Relaxed surfaces of TaNaO2 (P21/m)

Miller indices refer to the conventional cell with roughly a = 5.3 Å, b = 3.0 Å, c = 5.8 Å, beta = 107.7°. A slab's termination, or an adsorbate's site, needn't be the most stable one. Unless it was free, the lattice is the bulk crystal's, which may come from another functional.

A (001) slab (6 Na, 12 O and 6 Ta atoms), relaxed in r2SCAN:
24
Lattice="2.9129 0 0 0 5.2548 0 0 0 32.1833" pbc="T T F"
Na 2.185 2.362 7.581
O 2.185 0.555 8.883
O 0.728 3.023 9.218
Ta 0.728 1.124 10.286
Ta 2.185 4.134 10.299
O 2.185 2.209 11.423
O 0.728 4.744 11.755
Na 0.728 2.962 13.113
Na 2.185 0.384 13.256
O 2.185 3.847 14.612
O 0.728 1.135 14.965
Ta 2.185 2.229 16.114
Ta 0.728 4.474 16.069
O 2.185 0.313 17.218
O 0.728 2.856 17.571
Na 0.728 1.065 18.927
Na 2.185 3.741 19.071
O 2.185 1.959 20.429
O 0.728 4.494 20.76
Ta 2.185 0.324 21.897
Ta 0.728 2.569 21.884
O 2.185 3.68 22.965
O 0.728 0.893 23.301
Na 0.728 4.341 24.602

A (10-2) slab (8 Na, 16 O and 8 Ta atoms), relaxed in r2SCAN:
32
Lattice="2.9129 0 0 0 10.385 0 0 0 26.7301" pbc="T T F"
Na 0.728 3.433 7.385
O 0.728 5.816 7.609
Ta 2.185 6.992 8.526
O 0.728 8.449 8.743
Na 2.185 10.285 9.128
O 2.185 3.648 9.306
Ta 0.728 5.139 9.741
O 0.728 1.265 10.309
O 2.185 6.495 10.588
Ta 2.185 2.562 11.185
Na 0.728 8.139 11.222
O 0.728 4.118 11.633
O 2.185 9.59 12.246
Ta 0.728 0.725 12.488
Na 2.185 5.752 12.674
O 2.185 2.041 13.329
O 0.728 7.339 13.401
Na 0.728 3.628 14.056
Ta 2.185 8.656 14.242
O 0.728 10.175 14.484
O 2.185 5.263 15.097
Na 2.185 1.241 15.508
Ta 0.728 6.819 15.545
O 0.728 2.885 16.142
O 2.185 8.115 16.421
Ta 2.185 4.242 16.989
O 0.728 5.733 17.424
Na 0.728 9.481 17.602
O 2.185 0.931 17.987
Ta 0.728 2.388 18.204
O 2.185 3.565 19.121
Na 2.185 5.948 19.345
